Relaxed structures: Pm-3m CuAu3(100) on Pnma YCuS2(100)

3 cells of CuAu3(100) on 2 of YCuS2(100), with [010] along [010]; the film is strained by +3.9% and −1.7% in the plane and −1.1% along its normal. The learned potential PET-MAD placed the film on the substrate, for up to three pairs of terminations. DFT then relaxed up to 6 Å on each side of the interface, with the rest of the substrate held and the rest of the film rigid, and the same atoms of each slab alone.

The interface (27 Au, 21 Cu, 24 S and 12 Y atoms), relaxed in r2SCAN+rVV10:
84
Lattice="3.9301 0 0 0 12.4583 0 0 0 44.8" pbc="T T F"
S 2.951 4.713 7.198
S 2.951 10.943 7.198
Y 0.985 6.043 8.254
Y 0.985 12.272 8.254
Cu 2.96 3.857 9.303
Cu 2.96 10.087 9.303
S 2.947 1.51 9.406
S 2.947 7.739 9.406
Cu 0.983 2.311 10.53
S 0.985 4.642 10.515
Cu 0.983 8.54 10.53
S 0.985 10.871 10.515
Y 2.949 6.207 11.739
Y 2.949 12.437 11.739
S 0.983 1.491 12.671
S 0.983 7.721 12.671
S 2.948 4.606 13.902
S 2.948 10.835 13.902
Y 0.983 3.086 14.843
Y 0.983 9.316 14.843
Cu 2.948 5.463 16.018
Cu 2.948 11.692 16.018
S 2.948 1.57 16.122
S 2.948 7.799 16.122
S 0.983 4.659 17.15
S 0.983 10.888 17.15
Cu 0.983 0.766 17.254
Cu 0.983 6.995 17.254
Y 2.948 3.143 18.43
Y 2.948 9.372 18.43
S 0.983 1.623 19.37
S 0.983 7.852 19.37
S 2.948 4.738 20.601
S 2.948 10.967 20.601
Y 0.989 0.023 21.525
Y 0.973 6.259 21.534
Cu 2.943 3.936 22.739
Cu 2.94 10.14 22.733
S 2.97 1.575 22.753
S 2.913 7.79 22.806
Cu 1.024 2.411 23.751
Cu 0.927 8.587 23.816
S 0.96 4.744 23.872
S 0.995 10.942 23.875
Y 2.997 0.053 25.088
Y 2.896 6.256 25.181
S 1.005 1.691 25.911
S 0.947 7.91 26.021
Au 2.224 9.528 27.481
Au 2.412 4.741 27.632
Cu 0.395 2.853 27.781
Cu 0.435 6.559 27.834
Au 2.245 0.352 27.85
Cu 0.238 11.096 28.049
Au 0.318 8.81 29.589
Au 2.316 2.667 29.66
Au 0.367 4.717 29.719
Au 2.335 6.82 29.676
Au 0.293 0.671 29.823
Au 2.26 10.918 29.915
Cu 0.343 6.781 31.649
Au 2.259 0.597 31.741
Cu 0.328 2.696 31.69
Au 2.3 4.722 31.697
Au 2.275 8.82 31.685
Cu 0.31 10.941 31.749
Au 0.308 0.564 33.672
Au 2.273 2.64 33.678
Au 0.308 4.717 33.672
Au 2.273 6.793 33.678
Au 0.308 8.869 33.672
Au 2.273 10.945 33.678
Au 2.272 0.561 35.64
Au 2.272 4.714 35.64
Au 2.272 8.867 35.64
Cu 0.309 2.643 35.675
Cu 0.309 6.796 35.675
Cu 0.309 10.948 35.675
Au 0.308 0.561 37.611
Au 2.274 2.637 37.563
Au 0.308 4.714 37.611
Au 2.274 6.789 37.563
Au 0.308 8.867 37.611
Au 2.274 10.942 37.563

The strained slab of Pm-3m CuAu3(100) alone (27 Au and 9 Cu atoms), relaxed in r2SCAN+rVV10:
36
Lattice="3.9301 0 0 0 12.4583 0 0 0 23.04" pbc="T T F"
Au 2.265 0.566 6.579
Au 2.265 4.719 6.579
Au 2.265 8.872 6.579
Cu 0.299 2.644 6.801
Cu 0.299 6.797 6.801
Cu 0.299 10.949 6.801
Au 0.3 0.567 8.583
Au 2.265 2.643 8.604
Au 0.3 4.72 8.583
Au 2.265 6.796 8.604
Au 0.3 8.873 8.583
Au 2.265 10.949 8.604
Cu 0.3 2.645 10.544
Cu 0.3 6.797 10.544
Cu 0.3 10.95 10.544
Au 2.265 0.568 10.565
Au 2.265 4.721 10.565
Au 2.265 8.873 10.565
Au 0.3 0.569 12.54
Au 2.265 2.644 12.546
Au 0.3 4.721 12.54
Au 2.265 6.797 12.546
Au 0.3 8.874 12.54
Au 2.265 10.95 12.546
Au 2.264 0.566 14.507
Cu 0.301 2.648 14.542
Au 2.264 4.719 14.507
Cu 0.301 6.8 14.542
Au 2.264 8.872 14.507
Cu 0.301 10.953 14.542
Au 2.266 2.641 16.431
Au 2.266 6.794 16.431
Au 2.266 10.947 16.431
Au 0.3 0.566 16.478
Au 0.3 4.719 16.478
Au 0.3 8.872 16.478

The interface (27 Au, 21 Cu, 24 S and 12 Y atoms), relaxed in r2SCAN+rVV10:
84
Lattice="3.9301 0 0 0 12.4583 0 0 0 44.8" pbc="T T F"
S 2.951 4.713 7.075
S 2.951 10.943 7.075
Y 0.985 6.043 8.131
Y 0.985 12.272 8.131
Cu 2.96 3.857 9.179
Cu 2.96 10.087 9.179
S 2.947 1.51 9.282
S 2.947 7.739 9.282
Cu 0.983 2.311 10.406
S 0.985 4.642 10.392
Cu 0.983 8.54 10.406
S 0.985 10.871 10.392
Y 2.949 6.207 11.616
Y 2.949 12.437 11.616
S 0.983 1.491 12.548
S 0.983 7.721 12.548
S 2.948 4.606 13.779
S 2.948 10.835 13.779
Y 0.983 3.086 14.72
Y 0.983 9.316 14.72
Cu 2.948 5.463 15.895
Cu 2.948 11.692 15.895
S 2.948 1.57 15.999
S 2.948 7.799 15.999
S 0.983 4.659 17.027
S 0.983 10.888 17.027
Cu 0.983 0.766 17.131
Cu 0.983 6.995 17.131
Y 2.948 3.143 18.306
Y 2.948 9.372 18.306
S 0.983 1.623 19.247
S 0.983 7.852 19.247
S 2.948 4.738 20.478
S 2.948 10.967 20.478
Y 0.988 0.025 21.405
Y 0.982 6.258 21.407
S 2.968 1.56 22.647
Cu 2.965 3.932 22.607
Cu 2.945 10.157 22.609
S 2.942 7.787 22.655
Cu 1.016 2.43 23.549
Cu 0.965 8.661 23.568
S 0.992 4.752 23.764
S 0.994 10.987 23.764
Y 2.978 0.056 25.062
Y 2.951 6.274 25.068
S 0.985 1.738 25.724
S 1.003 7.939 25.725
Au 1.892 4.878 27.743
Au 3.853 2.839 27.828
Au 1.918 9.107 27.8
Au 3.863 11.076 27.759
Au 1.923 0.573 27.876
Au 3.82 6.88 27.967
Au 3.849 0.742 29.807
Cu 1.913 2.758 29.759
Au 3.853 4.786 29.789
Cu 1.908 6.936 29.831
Au 3.849 9.011 29.792
Cu 1.907 11.053 29.756
Au 3.851 6.908 31.744
Au 3.852 11.079 31.733
Au 1.875 0.676 31.761
Au 3.848 2.772 31.778
Au 1.879 4.846 31.758
Au 1.875 9.007 31.766
Au 3.838 0.689 33.724
Cu 1.869 2.767 33.739
Au 3.838 4.842 33.724
Cu 1.869 6.92 33.739
Au 3.838 8.995 33.724
Cu 1.869 11.073 33.739
Au 1.873 0.691 35.729
Au 3.836 2.765 35.702
Au 1.873 4.843 35.729
Au 3.836 6.918 35.702
Au 1.873 8.996 35.729
Au 3.836 11.071 35.702
Cu 1.872 2.767 37.513
Cu 1.872 6.92 37.513
Cu 1.872 11.073 37.513
Au 3.84 0.685 37.742
Au 3.84 4.838 37.742
Au 3.84 8.99 37.742

The strained slab of Pm-3m CuAu3(100) alone (27 Au and 9 Cu atoms), relaxed in r2SCAN+rVV10:
36
Lattice="3.9301 0 0 0 12.4583 0 0 0 23.04" pbc="T T F"
Au 1.903 0.677 6.565
Au 3.868 2.754 6.601
Au 1.903 4.83 6.565
Au 3.868 6.906 6.601
Au 1.903 8.983 6.565
Au 3.868 11.059 6.601
Au 3.868 0.677 8.529
Cu 1.903 2.755 8.497
Au 3.868 4.83 8.529
Cu 1.903 6.908 8.497
Au 3.868 8.983 8.529
Cu 1.903 11.061 8.497
Au 1.903 0.679 10.489
Au 3.868 2.755 10.475
Au 1.903 4.832 10.489
Au 3.868 6.908 10.475
Au 1.903 8.985 10.489
Au 3.868 11.06 10.475
Au 3.869 0.679 12.461
Cu 1.9 2.757 12.476
Au 3.869 4.832 12.461
Cu 1.9 6.91 12.476
Au 3.869 8.985 12.461
Cu 1.9 11.063 12.476
Au 3.867 2.755 14.438
Au 3.867 6.908 14.438
Au 3.867 11.061 14.438
Au 1.905 0.68 14.465
Au 1.905 4.833 14.465
Au 1.905 8.986 14.465
Cu 1.904 2.757 16.249
Cu 1.904 6.91 16.249
Cu 1.904 11.063 16.249
Au 3.871 0.675 16.478
Au 3.871 4.827 16.478
Au 3.871 8.98 16.478
